Relaxed surfaces of Zn3Mn2O5 (Cmc21)

Miller indices refer to the conventional cell with roughly a = 16.4 Å, b = 5.7 Å, c = 5.3 Å. A slab's termination, or an adsorbate's site, needn't be the most stable one. Unless it was free, the lattice is the bulk crystal's, which may come from another functional.

A (100) slab with Mn12O6 beyond the crystal's formula (Mn32O56Zn30), relaxed in r2SCAN:
118
Lattice="5.646 0 0 0.2644 21.0762 0 0 0 27.6136" pbc="T T F"
Zn 2.523 18.377 7.617
Zn 3.315 20.876 7.638
Zn 2.293 2.333 7.758
O 1.343 7.129 8.773
O 1.3 12.508 8.771
O 1.022 17.838 8.8
Mn 4.791 18.456 8.818
O 4.894 20.472 8.814
Mn 0.832 0.088 8.935
O 0.673 2.078 8.934
Mn 4.535 2.974 8.908
O 5.019 4.859 8.944
Mn 1.314 5.192 8.911
O 4.889 9.616 8.913
O 4.944 15.003 8.93
Mn 5.167 7.672 9.013
Mn 0.831 10.652 9.01
Mn 1.019 15.852 9.02
Mn 5.169 13.072 9.112
Mn 3.969 10.478 10.415
Mn 4.012 15.811 10.444
Mn 3.714 0.071 10.513
Mn 1.867 2.654 10.541
Mn 3.894 5.263 10.484
Mn 2.056 7.915 10.452
O 1.997 9.974 10.523
Mn 2.07 13.18 10.484
Mn 2.082 18.46 10.513
O 3.792 2.081 10.622
O 3.965 7.299 10.605
O 3.961 12.554 10.596
O 2.068 15.242 10.576
O 3.997 17.872 10.589
O 2.025 20.502 10.582
O 1.983 4.659 10.696
Zn 0.865 0.046 12.245
O 0.935 2.008 12.235
Zn 4.736 2.71 12.242
O 4.817 4.669 12.235
Zn 1.005 5.365 12.248
O 1.095 7.332 12.202
Zn 4.871 7.969 12.219
O 4.875 9.948 12.204
Zn 1.102 10.566 12.194
O 1.122 12.566 12.201
Zn 4.901 13.195 12.224
O 4.909 15.187 12.203
Zn 1.121 15.826 12.226
O 1.14 17.819 12.2
Zn 4.925 18.477 12.225
O 4.918 20.457 12.199
Zn 3.708 0.041 13.812
O 3.759 2.011 13.812
Zn 1.907 2.705 13.812
O 1.988 4.672 13.812
Zn 3.842 5.342 13.812
O 3.903 7.319 13.812
Zn 2.039 7.971 13.812
O 2.054 9.958 13.812
Zn 3.932 10.575 13.812
O 3.935 12.569 13.812
Zn 2.066 13.189 13.812
O 2.091 15.19 13.813
Zn 3.963 15.819 13.813
O 3.964 17.814 13.813
Zn 2.098 18.455 13.812
O 2.112 20.437 13.812
Zn 0.865 0.046 15.38
O 0.935 2.008 15.389
Zn 4.736 2.71 15.382
O 4.817 4.669 15.389
Zn 1.005 5.366 15.376
O 1.095 7.332 15.422
Zn 4.871 7.969 15.405
O 4.875 9.948 15.421
Zn 1.102 10.566 15.43
O 1.122 12.566 15.424
Zn 4.901 13.195 15.401
O 4.909 15.187 15.422
Zn 1.121 15.826 15.399
O 1.14 17.819 15.425
Zn 4.925 18.477 15.4
O 4.918 20.457 15.426
O 1.983 4.659 16.927
O 3.793 2.082 17.003
O 3.966 7.299 17.018
O 3.961 12.554 17.029
O 2.068 15.242 17.05
O 3.998 17.872 17.036
O 2.026 20.502 17.042
Mn 3.715 0.072 17.112
Mn 1.867 2.655 17.083
Mn 3.894 5.263 17.141
O 1.997 9.974 17.101
Mn 2.07 13.181 17.141
Mn 2.082 18.46 17.111
Mn 2.057 7.915 17.172
Mn 3.969 10.478 17.21
Mn 4.012 15.812 17.181
Mn 5.169 13.072 18.512
Mn 5.167 7.67 18.611
Mn 0.831 10.651 18.614
Mn 1.018 15.852 18.605
Mn 0.834 0.088 18.69
O 0.674 2.078 18.691
Mn 4.537 2.976 18.716
O 5.022 4.861 18.679
Mn 1.317 5.193 18.712
O 4.89 9.614 18.71
O 4.943 15.002 18.695
O 1.023 17.838 18.825
Mn 4.793 18.456 18.807
O 4.896 20.473 18.81
O 1.344 7.13 18.851
O 1.3 12.507 18.853
Zn 2.295 2.335 19.866
Zn 2.525 18.379 20.007
Zn 3.317 20.877 19.986

A (100) slab with Mn16O14 beyond the crystal's formula (Mn32O54Zn24), relaxed in r2SCAN:
110
Lattice="5.646 0 0 0.2644 21.0762 0 0 0 24.3389" pbc="T T F"
O 4.11 12.483 7.139
O 4.176 17.787 7.139
O 3.987 7.089 7.216
O 1.993 9.611 7.313
O 2.078 14.931 7.323
O 2.13 20.244 7.257
O 3.642 1.892 7.353
Mn 2.205 7.698 7.425
Mn 3.577 10.66 7.392
Mn 3.686 15.95 7.386
Mn 3.658 5.254 7.532
Mn 2.343 13.028 7.521
Mn 2.391 18.335 7.481
Mn 3.878 21.046 7.457
Mn 2.064 2.948 7.564
Mn 1.02 0.016 8.798
Mn 4.698 2.752 8.777
Mn 1.205 5.205 8.787
Mn 1.066 10.5 8.807
Mn 4.849 13.208 8.85
Mn 1.145 15.784 8.828
O 0.95 2.058 8.926
Mn 4.81 7.913 8.854
O 4.749 9.955 8.888
O 4.827 15.247 8.905
Mn 4.94 18.471 8.856
O 4.894 4.762 8.989
O 1.043 7.236 8.993
O 1.089 12.56 8.973
O 1.186 17.837 8.977
O 5.002 20.494 8.983
O 3.806 2.058 10.547
Zn 3.779 0.081 10.59
Zn 1.931 2.677 10.583
O 1.982 4.661 10.594
Zn 3.843 5.329 10.597
O 3.845 7.304 10.573
Zn 1.983 7.943 10.59
O 1.99 9.919 10.567
Zn 3.858 10.565 10.563
O 3.905 12.552 10.564
Zn 2.045 13.208 10.601
O 2.069 15.182 10.58
Zn 3.93 15.843 10.579
O 3.989 17.825 10.573
Zn 2.135 18.501 10.598
O 2.185 20.478 10.568
Zn 0.96 0.037 12.172
O 0.971 2.024 12.172
Zn 4.746 2.677 12.172
O 4.8 4.659 12.171
Zn 1.007 5.323 12.171
O 1.009 7.301 12.172
Zn 4.797 7.954 12.171
O 4.815 9.938 12.171
Zn 1.046 10.563 12.172
O 1.069 12.547 12.171
Zn 4.852 13.199 12.172
O 4.896 15.186 12.172
Zn 1.116 15.848 12.172
O 1.158 17.834 12.172
Zn 4.938 18.49 12.172
O 5 20.475 12.172
O 1.982 4.662 13.749
Zn 3.843 5.329 13.745
Zn 2.044 13.207 13.742
Zn 2.135 18.501 13.746
Zn 3.779 0.081 13.754
O 3.805 2.058 13.797
Zn 1.931 2.677 13.76
O 3.845 7.304 13.77
Zn 1.983 7.943 13.753
O 1.99 9.919 13.777
Zn 3.858 10.565 13.78
O 3.904 12.552 13.779
O 2.069 15.182 13.763
Zn 3.93 15.843 13.764
O 3.989 17.825 13.771
O 2.185 20.478 13.776
O 0.949 2.058 15.417
O 4.895 4.762 15.353
O 1.043 7.236 15.35
O 1.089 12.559 15.37
O 4.827 15.246 15.439
O 1.186 17.837 15.367
O 5.002 20.494 15.361
Mn 1.02 0.016 15.545
Mn 4.81 7.912 15.49
O 4.749 9.954 15.454
Mn 1.066 10.5 15.537
Mn 4.849 13.207 15.493
Mn 1.145 15.784 15.516
Mn 4.939 18.471 15.487
Mn 4.697 2.752 15.566
Mn 1.206 5.205 15.556
Mn 2.063 2.947 16.78
Mn 3.659 5.255 16.81
Mn 2.342 13.028 16.822
Mn 2.205 7.697 16.918
Mn 2.391 18.335 16.863
Mn 3.878 21.046 16.887
O 3.642 1.892 16.99
O 1.993 9.611 17.03
Mn 3.577 10.66 16.951
O 2.078 14.931 17.02
Mn 3.686 15.95 16.958
O 3.987 7.089 17.127
O 2.13 20.244 17.086
O 4.109 12.483 17.204
O 4.176 17.787 17.204

A (100) slab with Mn16O14 beyond the crystal's formula (Mn32O54Zn24), relaxed in r2SCAN:
110
Lattice="5.646 0 0 0.2644 21.0762 0 0 0 24.3389" pbc="T T F"
O 4.114 7.042 7.217
O 4.106 12.411 7.158
O 4.072 17.733 7.206
O 2.153 20.482 7.218
O 2.038 9.483 7.324
O 2.083 14.923 7.299
Mn 2.252 7.538 7.389
Mn 3.582 10.583 7.401
Mn 3.765 15.849 7.41
Mn 2.377 18.571 7.396
Mn 3.541 0.374 7.525
O 3.546 2.319 7.507
O 2.063 5.013 7.481
Mn 2.34 13.009 7.498
Mn 1.779 3.127 7.704
Mn 4.022 5.217 7.758
Mn 1.121 10.441 8.776
Mn 4.883 13.161 8.841
Mn 1.194 15.804 8.804
Mn 4.955 18.449 8.843
Mn 1.199 21.045 8.827
Mn 4.848 7.89 8.878
O 4.793 9.924 8.892
O 4.899 15.2 8.934
O 1.229 17.855 8.922
O 4.889 20.508 8.904
O 0.886 1.996 9.019
Mn 4.733 2.876 8.987
Mn 0.822 5.309 8.993
O 1.088 7.256 9.042
O 1.117 12.5 8.974
Zn 3.939 5.24 10.471
Zn 3.741 0.016 10.59
O 3.784 2.003 10.577
Zn 1.928 2.662 10.624
O 1.997 4.634 10.568
O 3.87 7.241 10.585
Zn 2.043 7.939 10.622
O 2.031 9.907 10.57
Zn 3.903 10.543 10.566
O 3.932 12.531 10.564
Zn 2.068 13.176 10.589
O 2.098 15.162 10.564
Zn 3.963 15.809 10.578
O 4.007 17.8 10.563
Zn 2.144 18.443 10.585
O 2.144 20.433 10.567
O 0.95 1.976 12.173
Zn 4.745 2.668 12.174
O 4.803 4.644 12.173
Zn 1.051 5.299 12.173
O 1.041 7.267 12.173
Zn 4.826 7.9 12.173
O 4.854 9.894 12.173
Zn 1.079 10.546 12.173
O 1.098 12.535 12.173
Zn 4.878 13.173 12.173
O 4.924 15.165 12.173
Zn 1.151 15.798 12.173
O 1.175 17.795 12.173
Zn 4.952 18.432 12.173
O 4.97 20.429 12.173
Zn 1.195 21.065 12.173
Zn 1.928 2.663 13.723
Zn 2.043 7.939 13.724
Zn 3.741 0.016 13.756
O 3.784 2.003 13.77
O 1.997 4.635 13.778
O 3.87 7.241 13.761
O 2.031 9.907 13.776
Zn 3.903 10.543 13.78
O 3.932 12.531 13.782
Zn 2.068 13.176 13.757
O 2.098 15.162 13.781
Zn 3.963 15.809 13.767
O 4.007 17.8 13.783
Zn 2.144 18.443 13.761
O 2.144 20.433 13.779
Zn 3.939 5.24 13.875
O 0.886 1.996 15.327
O 1.088 7.256 15.304
Mn 4.733 2.875 15.361
Mn 0.822 5.309 15.354
O 1.117 12.5 15.372
O 4.899 15.2 15.412
O 1.229 17.855 15.424
O 4.889 20.508 15.442
Mn 4.848 7.89 15.469
O 4.792 9.924 15.454
Mn 4.883 13.161 15.505
Mn 1.194 15.804 15.541
Mn 4.955 18.449 15.502
Mn 1.199 21.045 15.519
Mn 1.121 10.441 15.57
Mn 1.78 3.127 16.642
Mn 4.023 5.218 16.588
Mn 3.54 0.371 16.821
O 3.546 2.316 16.84
Mn 2.34 13.01 16.847
O 2.064 5.012 16.865
Mn 3.582 10.584 16.945
Mn 3.764 15.85 16.936
Mn 2.378 18.567 16.95
Mn 2.253 7.539 16.958
O 2.038 9.484 17.023
O 2.083 14.923 17.047
O 4.114 7.043 17.129
O 4.074 17.733 17.141
O 2.152 20.479 17.128
O 4.106 12.411 17.188

A (100) slab with Zn12 beyond the crystal's formula (Mn16O40Zn36), relaxed in r2SCAN:
92
Lattice="5.646 0 0 0.1322 10.5381 0 0 0 33.9728" pbc="T T F"
Zn 2.686 1.839 7.686
Zn 3.116 4.41 7.747
Zn 2.752 7.108 7.686
Zn 3.182 9.679 7.747
Zn 0.867 0.372 8.784
O 4.873 4.607 8.834
Zn 0.933 5.641 8.784
O 4.939 9.876 8.834
Zn 5.119 2.651 8.974
Zn 5.185 7.92 8.974
Zn 1.814 2.685 10.196
Zn 1.88 7.954 10.196
O 3.71 2.047 10.337
O 1.937 4.676 10.312
O 3.776 7.316 10.337
O 2.003 9.945 10.312
Zn 3.747 0.065 10.367
Zn 3.813 5.334 10.367
O 0.99 2.109 11.935
O 1.056 7.378 11.935
Mn 0.956 0.053 12.021
Mn 4.703 2.688 12.025
O 4.71 4.735 12.008
Mn 1.022 5.322 12.021
Mn 4.769 7.957 12.025
O 4.776 10.004 12.008
Mn 3.746 0.071 13.698
Mn 1.873 2.7 13.672
Mn 3.812 5.34 13.698
Mn 1.939 7.969 13.672
O 3.801 2.12 13.758
O 1.864 4.747 13.753
O 3.867 7.389 13.758
O 1.93 10.016 13.753
Zn 0.898 0.091 15.396
O 0.932 2.07 15.383
Zn 4.72 2.725 15.396
O 4.754 4.702 15.395
Zn 0.964 5.36 15.396
O 0.998 7.339 15.383
Zn 4.786 7.994 15.396
O 4.82 9.971 15.395
Zn 3.727 0.086 16.986
O 3.752 2.069 16.986
Zn 1.886 2.719 16.986
O 1.93 4.703 16.986
Zn 3.793 5.355 16.986
O 3.818 7.338 16.986
Zn 1.953 7.988 16.986
O 1.996 9.972 16.986
Zn 0.898 0.091 18.577
O 0.932 2.07 18.59
Zn 4.72 2.725 18.577
O 4.754 4.702 18.578
Zn 0.964 5.36 18.577
O 0.998 7.339 18.59
Zn 4.786 7.994 18.577
O 4.82 9.971 18.578
O 3.801 2.12 20.215
O 1.864 4.747 20.22
O 3.867 7.389 20.215
O 1.93 10.016 20.22
Mn 3.746 0.071 20.275
Mn 1.873 2.7 20.301
Mn 3.812 5.34 20.275
Mn 1.939 7.969 20.301
Mn 4.703 2.688 21.947
Mn 4.769 7.957 21.947
Mn 0.956 0.053 21.952
O 0.99 2.109 22.038
O 4.71 4.735 21.965
Mn 1.022 5.322 21.952
O 1.056 7.378 22.038
O 4.776 10.004 21.965
Zn 3.747 0.065 23.605
O 3.71 2.047 23.635
Zn 3.813 5.334 23.605
O 3.776 7.316 23.635
O 1.937 4.676 23.66
O 2.003 9.945 23.66
Zn 1.814 2.685 23.777
Zn 1.88 7.954 23.777
Zn 5.119 2.651 24.999
Zn 5.185 7.92 24.999
O 4.873 4.607 25.139
O 4.939 9.876 25.139
Zn 0.867 0.372 25.189
Zn 0.933 5.641 25.189
Zn 3.116 4.41 26.225
Zn 3.182 9.679 26.225
Zn 2.686 1.839 26.287
Zn 2.752 7.108 26.287

A (100) slab with Mn10Zn3O beyond the crystal's formula (Mn32O56Zn36), relaxed in r2SCAN:
124
Lattice="5.646 0 0 0.2644 21.0762 0 0 0 27.6136" pbc="T T F"
Zn 3.373 0.088 7.642
Zn 2.468 2.486 7.595
Zn 3.262 4.898 7.598
Zn 2.544 7.348 7.59
Zn 3.085 9.853 7.643
Zn 2.576 12.436 7.694
Mn 1.076 0.003 8.82
O 0.939 2.042 8.809
Mn 4.721 2.645 8.803
Mn 4.759 7.858 8.846
Mn 4.727 13.374 8.783
O 1.291 17.778 8.815
O 5.09 20.434 8.77
O 4.821 4.664 8.86
Mn 1.063 5.248 8.886
O 0.969 7.261 8.862
O 4.725 9.855 8.864
Mn 0.913 10.577 8.943
O 0.91 12.571 8.859
O 5.004 15.312 8.865
Mn 1.217 15.835 8.966
Mn 5.159 18.425 8.973
Mn 1.957 2.623 10.517
Mn 3.826 5.285 10.518
Mn 1.975 7.963 10.515
Mn 3.857 10.657 10.511
Mn 2.057 13.21 10.457
Mn 4.04 15.847 10.475
Mn 2.143 18.502 10.454
Mn 4.105 21.072 10.483
O 3.891 2.053 10.567
O 1.89 4.67 10.603
O 3.882 7.326 10.599
O 1.913 9.997 10.58
O 3.983 12.668 10.606
O 2.109 15.236 10.62
O 4.065 17.926 10.568
O 2.141 20.561 10.575
Zn 0.96 0.056 12.228
O 0.996 2.037 12.209
Zn 4.785 2.688 12.219
O 4.774 4.667 12.209
Zn 0.979 5.34 12.228
O 1.018 7.317 12.204
Zn 4.808 7.991 12.219
O 4.81 9.966 12.197
Zn 1.021 10.64 12.233
O 1.129 12.607 12.201
Zn 4.917 13.278 12.225
O 4.962 15.252 12.219
Zn 1.173 15.892 12.231
O 1.22 17.874 12.195
Zn 4.998 18.493 12.223
O 5.011 20.485 12.2
Zn 3.793 0.049 13.81
O 3.814 2.035 13.808
Zn 1.953 2.697 13.806
O 1.959 4.679 13.805
Zn 3.82 5.339 13.805
O 3.841 7.321 13.807
Zn 1.976 7.979 13.806
O 2 9.962 13.81
Zn 3.868 10.627 13.809
O 3.949 12.603 13.814
Zn 2.081 13.252 13.813
O 2.137 15.235 13.816
Zn 4 15.878 13.815
O 4.031 17.868 13.815
Zn 2.161 18.497 13.814
O 2.194 20.485 13.81
Zn 0.959 0.059 15.389
O 0.996 2.04 15.405
Zn 4.786 2.69 15.393
O 4.775 4.669 15.402
Zn 0.98 5.341 15.382
O 1.018 7.317 15.408
Zn 4.809 7.99 15.394
O 4.811 9.965 15.421
Zn 1.022 10.64 15.386
O 1.128 12.607 15.427
Zn 4.916 13.278 15.403
O 4.962 15.252 15.412
Zn 1.173 15.892 15.399
O 1.219 17.875 15.433
Zn 4.998 18.496 15.405
O 5.011 20.488 15.423
O 3.894 2.063 17.049
O 1.891 4.675 17.009
O 3.883 7.326 17.016
O 1.915 9.993 17.038
O 3.982 12.664 17.022
O 2.107 15.237 17.013
O 2.141 20.568 17.044
Mn 3.839 0.006 17.137
Mn 1.959 2.628 17.094
Mn 3.828 5.285 17.093
Mn 1.975 7.958 17.096
Mn 3.859 10.652 17.107
O 4.062 17.928 17.06
Mn 2.056 13.21 17.17
Mn 4.039 15.849 17.156
Mn 2.141 18.509 17.172
Mn 1.073 5.248 18.732
Mn 0.917 10.57 18.675
Mn 1.198 15.845 18.654
Mn 5.147 18.455 18.652
Mn 1.086 0.018 18.8
O 0.941 2.058 18.805
Mn 4.721 2.655 18.814
O 4.827 4.675 18.753
O 0.971 7.262 18.754
Mn 4.76 7.853 18.767
O 4.728 9.852 18.756
O 0.914 12.563 18.77
Mn 4.729 13.362 18.846
O 4.994 15.299 18.766
O 1.273 17.787 18.803
O 5.097 20.46 18.851
Zn 2.575 12.43 19.935
Zn 3.38 0.121 19.977
Zn 2.466 2.515 20.019
Zn 3.275 4.919 20.017
Zn 2.542 7.361 20.027
Zn 3.093 9.856 19.978

A (100) slab with Mn4Zn10O2 beyond the crystal's formula (Mn16O32Zn28), relaxed in r2SCAN:
76
Lattice="5.646 0 0 0.1322 10.5381 0 0 0 30.7924" pbc="T T F"
Zn 2.561 1.85 7.726
Zn 2.934 4.411 7.816
Zn 2.657 7.039 7.831
Zn 3.219 9.584 7.784
Zn 0.93 0.035 8.713
O 4.96 9.706 8.82
O 0.805 2.004 8.866
Zn 4.84 3.108 8.889
Zn 0.821 5.526 8.961
Zn 5.202 7.747 9
Mn 3.992 5.318 10.342
Mn 3.831 0.07 10.41
O 3.776 2.087 10.389
Mn 1.871 2.771 10.443
Mn 1.942 7.964 10.434
O 1.994 9.973 10.438
O 2.034 4.805 10.494
O 3.819 7.342 10.481
Mn 0.957 0.12 12.092
Mn 4.703 2.74 12.069
O 4.685 4.794 12.142
Mn 0.986 5.365 12.104
Mn 4.816 8.005 12.126
O 0.983 2.163 12.179
O 1.09 7.414 12.172
O 4.789 10.044 12.162
Zn 3.749 0.138 13.798
O 3.775 2.117 13.788
Zn 1.914 2.766 13.808
O 1.933 4.747 13.8
Zn 3.789 5.397 13.802
O 3.849 7.374 13.806
Zn 2 8.042 13.814
O 2.023 10.016 13.798
Zn 0.932 0.129 15.396
O 0.947 2.11 15.396
Zn 4.729 2.758 15.396
O 4.758 4.744 15.396
Zn 0.975 5.399 15.396
O 1.023 7.382 15.396
Zn 4.807 8.038 15.396
O 4.842 10.02 15.396
Zn 3.749 0.138 16.994
O 3.775 2.117 17.005
Zn 1.914 2.766 16.985
O 1.933 4.747 16.992
Zn 3.789 5.397 16.991
O 3.849 7.374 16.986
Zn 2 8.042 16.978
O 2.023 10.017 16.994
O 0.983 2.163 18.614
O 1.09 7.414 18.62
O 4.789 10.044 18.631
Mn 0.957 0.12 18.7
Mn 4.702 2.74 18.724
O 4.685 4.794 18.65
Mn 0.986 5.365 18.688
Mn 4.816 8.005 18.667
Mn 1.87 2.771 20.35
O 2.035 4.804 20.298
O 3.819 7.342 20.312
Mn 3.831 0.07 20.383
O 3.775 2.087 20.403
Mn 1.942 7.964 20.358
O 1.994 9.973 20.354
Mn 3.992 5.318 20.451
Zn 0.821 5.526 21.832
Zn 5.202 7.747 21.793
O 0.805 2.004 21.927
Zn 4.84 3.107 21.904
O 4.96 9.706 21.973
Zn 0.929 0.035 22.079
Zn 2.934 4.412 22.976
Zn 2.657 7.039 22.961
Zn 3.219 9.584 23.008
Zn 2.56 1.849 23.066
